Relaxed structures: Ga2AlPTe3

In Ga2AlPTe3, a fraction x of the Ga atoms was replaced by In. Every composition used one cell of 7 atoms with 2 of these sites, and the atoms and the lattice relaxed.

Ga2AlPTe3 (Cm), relaxed in vdW-DF3-opt1 (Quantum ESPRESSO):
{"group": "Cm", "cell": {"a": 13.507, "b": 4.058, "c": 7.073, "beta": 99.26}, "sites": [["Al", "2a", 0.0014, 0.5, 0.5372], ["Ga", "2a", 0.0011, 0, 0.9947], ["Ga", "2a", 0.248, 0, 0.7584], ["P", "2a", 0.067, 0, 0.7014], ["Te", "2a", 0.0828, 0.5, 0.2102], ["Te", "2a", 0.3061, 0.5, 0.9955], ["Te", "2a", 0.31, 0, 0.4353]]}

Ga2AlPTe3 (Cm), relaxed in r2SCANh (our DFT code):
{"group": "Cm", "cell": {"a": 13.567, "b": 4.068, "c": 7.134, "beta": 98.88}, "sites": [["Al", "2a", 0.0022, 0.5, 0.5405], ["Ga", "2a", 0.001, 0, 0.9931], ["Ga", "2a", 0.2477, 0, 0.7579], ["P", "2a", 0.0682, 0, 0.7033], ["Te", "2a", 0.0766, 0.5, 0.2073], ["Te", "2a", 0.3073, 0.5, 0.9861], ["Te", "2a", 0.3135, 0, 0.4446]]}

Ga2AlPTe3 (Cm), relaxed in LDA (CP2K):
{"group": "Cm", "cell": {"a": 13.384, "b": 4.024, "c": 7.01, "beta": 99.22}, "sites": [["Al", "2a", 0.0013, 0.5, 0.5367], ["Ga", "2a", 0.001, 0, 0.9943], ["Ga", "2a", 0.2479, 0, 0.7593], ["P", "2a", 0.0672, 0, 0.7013], ["Te", "2a", 0.0824, 0.5, 0.2093], ["Te", "2a", 0.3063, 0.5, 0.9951], ["Te", "2a", 0.3103, 0, 0.4367]]}

InGaAlPTe3 (Cm), relaxed in PBEsol (our DFT code):
{"group": "Cm", "cell": {"a": 13.708, "b": 4.106, "c": 7.238, "beta": 99.34}, "sites": [["Al", "2a", 0.0024, 0.5, 0.5386], ["Ga", "2a", 0.2462, 0, 0.7491], ["In", "2a", 0.0007, 0, 0.9993], ["P", "2a", 0.0687, 0, 0.6911], ["Te", "2a", 0.0886, 0.5, 0.2321], ["Te", "2a", 0.2958, 0.5, 0.9825], ["Te", "2a", 0.3141, 0, 0.44]]}

InGaAlPTe3 (Cm), relaxed in vdW-DF3-opt1 (Quantum ESPRESSO):
{"group": "Cm", "cell": {"a": 13.76, "b": 4.116, "c": 7.257, "beta": 99.37}, "sites": [["Al", "2a", 0.0024, 0.5, 0.5387], ["Ga", "2a", 0.2461, 0, 0.7483], ["In", "2a", 0.0005, 0, 0.9999], ["P", "2a", 0.0684, 0, 0.691], ["Te", "2a", 0.0892, 0.5, 0.2331], ["Te", "2a", 0.2956, 0.5, 0.9833], ["Te", "2a", 0.3143, 0, 0.4384]]}

InGaAlPTe3 (Cm), relaxed in r2SCANh (our DFT code):
{"group": "Cm", "cell": {"a": 13.812, "b": 4.131, "c": 7.34, "beta": 98.99}, "sites": [["Al", "2a", 0.0036, 0.5, 0.5417], ["Ga", "2a", 0.246, 0, 0.7483], ["In", "2a", 0.0004, 0, 0.9974], ["P", "2a", 0.0697, 0, 0.6926], ["Te", "2a", 0.0822, 0.5, 0.2294], ["Te", "2a", 0.2967, 0.5, 0.9743], ["Te", "2a", 0.3177, 0, 0.4492]]}

InGaAlPTe3 (Cm), relaxed in HSE06 (our DFT code):
{"group": "Cm", "cell": {"a": 13.819, "b": 4.134, "c": 7.339, "beta": 98.96}, "sites": [["Al", "2a", 0.0034, 0.5, 0.5414], ["Ga", "2a", 0.2462, 0, 0.7482], ["In", "2a", 0.0004, 0, 0.9981], ["P", "2a", 0.0693, 0, 0.6926], ["Te", "2a", 0.0829, 0.5, 0.2296], ["Te", "2a", 0.2966, 0.5, 0.9753], ["Te", "2a", 0.3175, 0, 0.4477]]}

InGaAlPTe3 (Cm), relaxed in LDA (CP2K):
{"group": "Cm", "cell": {"a": 13.635, "b": 4.082, "c": 7.189, "beta": 99.36}, "sites": [["Al", "2a", 0.0023, 0.5, 0.5379], ["Ga", "2a", 0.2462, 0, 0.75], ["In", "2a", 0.0005, 0, 0.9987], ["P", "2a", 0.0687, 0, 0.6903], ["Te", "2a", 0.0886, 0.5, 0.2318], ["Te", "2a", 0.2958, 0.5, 0.9837], ["Te", "2a", 0.3144, 0, 0.4403]]}

In2AlPTe3 (Cm), relaxed in PBEsol (our DFT code):
{"group": "Cm", "cell": {"a": 14.052, "b": 4.171, "c": 7.286, "beta": 99.25}, "sites": [["Al", "2a", 0.4998, 0, 0.4664], ["In", "2a", 0.253, 0.5, 0.2502], ["In", "2a", 0.4993, 0.5, 0.9982], ["P", "2a", 0.4396, 0.5, 0.3122], ["Te", "2a", 0.1823, 0.5, 0.5763], ["Te", "2a", 0.198, 0, 0.9942], ["Te", "2a", 0.4118, 0, 0.7698]]}

In2AlPTe3 (Cm), relaxed in vdW-DF3-opt1 (Quantum ESPRESSO):
{"group": "Cm", "cell": {"a": 14.1, "b": 4.179, "c": 7.321, "beta": 99.31}, "sites": [["Al", "2a", 0.4997, 0, 0.4665], ["In", "2a", 0.2529, 0.5, 0.2507], ["In", "2a", 0.4993, 0.5, 0.998], ["P", "2a", 0.4399, 0.5, 0.3123], ["Te", "2a", 0.1823, 0.5, 0.577], ["Te", "2a", 0.1983, 0, 0.9939], ["Te", "2a", 0.4112, 0, 0.7688]]}

In2AlPTe3 (Cm), relaxed in r2SCANh (our DFT code):
{"group": "Cm", "cell": {"a": 14.211, "b": 4.199, "c": 7.381, "beta": 98.95}, "sites": [["Al", "2a", 0.4988, 0, 0.4627], ["In", "2a", 0.2536, 0.5, 0.2516], ["In", "2a", 0.4996, 0.5, 0.9999], ["P", "2a", 0.4384, 0.5, 0.3102], ["Te", "2a", 0.1783, 0.5, 0.5666], ["Te", "2a", 0.1968, 0, 0.0042], ["Te", "2a", 0.4181, 0, 0.772]]}

In2AlPTe3 (Cm), relaxed in HSE06 (our DFT code):
{"group": "Cm", "cell": {"a": 14.216, "b": 4.201, "c": 7.373, "beta": 98.85}, "sites": [["Al", "2a", 0.4988, 0, 0.463], ["In", "2a", 0.2534, 0.5, 0.2512], ["In", "2a", 0.5, 0.5, 0.9997], ["P", "2a", 0.4384, 0.5, 0.3104], ["Te", "2a", 0.1782, 0.5, 0.5675], ["Te", "2a", 0.1971, 0, 0.0028], ["Te", "2a", 0.4177, 0, 0.7725]]}

In2AlPTe3 (Cm), relaxed in LDA (CP2K):
{"group": "Cm", "cell": {"a": 13.973, "b": 4.146, "c": 7.249, "beta": 99.26}, "sites": [["Al", "2a", 0.4996, 0, 0.4671], ["In", "2a", 0.253, 0.5, 0.249], ["In", "2a", 0.4995, 0.5, 0.999], ["P", "2a", 0.4396, 0.5, 0.313], ["Te", "2a", 0.1819, 0.5, 0.5753], ["Te", "2a", 0.1981, 0, 0.9934], ["Te", "2a", 0.4119, 0, 0.7704]]}
